Relaxed crystal structures

Hf4S7Cl (P3m1), relaxed in r2SCAN+rVV10:
{"group": "P3m1", "cell": {"a": 7.206, "c": 5.92}, "sites": [["Hf", "1a", 0, 0, 0], ["Hf", "3d", 0.4946, 0.5054, 0.9939], ["Cl", "1c", "2/3", "1/3", 0.2564], ["S", "3d", 0.1676, 0.8324, 0.2458], ["S", "1b", "1/3", "2/3", 0.7432], ["S", "3d", 0.8317, 0.1683, 0.7566]]}

ScIn4S7 (C2/m), relaxed in r2SCAN+rVV10:
{"group": "C2/m", "cell": {"a": 12.573, "b": 3.728, "c": 11.456, "beta": 95.3}, "sites": [["Sc", "2a", 0, 0, 0], ["In", "4i", 0.2949, 0, 0.1518], ["In", "4i", 0.8624, 0, 0.4312], ["S", "4i", 0.9301, 0, 0.2038], ["S", "4i", 0.2272, 0, 0.3579], ["S", "4i", 0.3588, 0, 0.9373], ["S", "2d", 0.5, 0, 0.5]]}

LiZr4S7 (P-3m1), relaxed in r2SCAN+rVV10:
{"group": "P-3m1", "cell": {"a": 3.654, "c": 20.883}, "sites": [["Li", "1a", 0, 0, 0], ["S", "2d", "1/3", "2/3", 0.0738], ["Zr", "2d", "2/3", "1/3", 0.1494], ["S", "2c", 0, 0, 0.2179], ["S", "2d", "1/3", "2/3", 0.3586], ["Zr", "2d", "2/3", "1/3", 0.4275], ["S", "1b", 0, 0, 0.5]]}

MgTi4S7 (P-3m1), relaxed in r2SCAN+rVV10:
{"group": "P-3m1", "cell": {"a": 3.498, "c": 20.424}, "sites": [["Mg", "1a", 0, 0, 0], ["S", "2d", "1/3", "2/3", 0.0754], ["Ti", "2d", "2/3", "1/3", 0.1555], ["S", "2c", 0, 0, 0.2178], ["S", "2d", "1/3", "2/3", 0.3623], ["Ti", "2d", "2/3", "1/3", 0.427], ["S", "1b", 0, 0, 0.5]]}

PbZr4S7 (R-3m), relaxed in r2SCAN+rVV10:
{"group": "R-3m", "cell": {"a": 3.651, "c": 70.67}, "sites": [["Pb", "3a", 0, 0, 0], ["S", "6c", 0, 0, 0.0414], ["Zr", "6c", 0, 0, 0.2705], ["S", "6c", 0, 0, 0.4165], ["S", "6c", 0, 0, 0.1248], ["Zr", "6c", 0, 0, 0.1881], ["S", "3b", 0, 0, 0.5]]}

LiHf4S7 (R3m), relaxed in r2SCAN+rVV10:
{"group": "R3m", "cell": {"a": 3.617, "c": 62.696}, "sites": [["S", "3a", 0, 0, 0], ["Hf", "3a", 0, 0, 0.3563], ["S", "3a", 0, 0, 0.7127], ["S", "3a", 0, 0, 0.0936], ["Hf", "3a", 0, 0, 0.4495], ["S", "3a", 0, 0, 0.8079], ["Li", "3a", 0, 0, 0.5003], ["S", "3a", 0, 0, 0.1922], ["Hf", "3a", 0, 0, 0.5506], ["S", "3a", 0, 0, 0.9062], ["Hf", "3a", 0, 0, 0.2626], ["S", "3a", 0, 0, 0.6189]]}

NaHf4S7 (R3m), relaxed in r2SCAN+rVV10:
{"group": "R3m", "cell": {"a": 3.644, "c": 64.239}, "sites": [["S", "3a", 0, 0, 0], ["Hf", "3a", 0, 0, 0.3551], ["S", "3a", 0, 0, 0.7125], ["Na", "3a", 0, 0, 0.0747], ["S", "3a", 0, 0, 0.4368], ["Hf", "3a", 0, 0, 0.7941], ["S", "3a", 0, 0, 0.149], ["Hf", "3a", 0, 0, 0.5047], ["S", "3a", 0, 0, 0.8602], ["S", "3a", 0, 0, 0.2413], ["Hf", "3a", 0, 0, 0.9302], ["S", "3a", 0, 0, 0.6192]]}

InHf4S7 (R-3m), relaxed in r2SCAN:
{"group": "R-3m", "cell": {"a": 3.626, "c": 71.264}, "sites": [["In", "3a", 0, 0, 0], ["S", "6c", 0, 0, 0.294], ["Hf", "6c", 0, 0, 0.0603], ["S", "6c", 0, 0, 0.4137], ["S", "6c", 0, 0, 0.2075], ["Hf", "6c", 0, 0, 0.1458], ["S", "3b", 0, 0, 0.5]]}

InHf4S7 (R-3m), relaxed in r2SCAN+rVV10:
{"group": "R-3m", "cell": {"a": 3.608, "c": 69.244}, "sites": [["In", "3a", 0, 0, 0], ["S", "6c", 0, 0, 0.2941], ["Hf", "6c", 0, 0, 0.0609], ["S", "6c", 0, 0, 0.4149], ["S", "6c", 0, 0, 0.2088], ["Hf", "6c", 0, 0, 0.1452], ["S", "3b", 0, 0, 0.5]]}

LiZr4S7 (R3m), relaxed in r2SCAN+rVV10:
{"group": "R3m", "cell": {"a": 3.657, "c": 62.915}, "sites": [["S", "3a", 0, 0, 0], ["Zr", "3a", 0, 0, 0.3564], ["S", "3a", 0, 0, 0.7128], ["S", "3a", 0, 0, 0.0931], ["Zr", "3a", 0, 0, 0.4491], ["S", "3a", 0, 0, 0.8077], ["Li", "3a", 0, 0, 0.5], ["S", "3a", 0, 0, 0.1916], ["Zr", "3a", 0, 0, 0.5503], ["S", "3a", 0, 0, 0.9064], ["Zr", "3a", 0, 0, 0.2632], ["S", "3a", 0, 0, 0.6196]]}
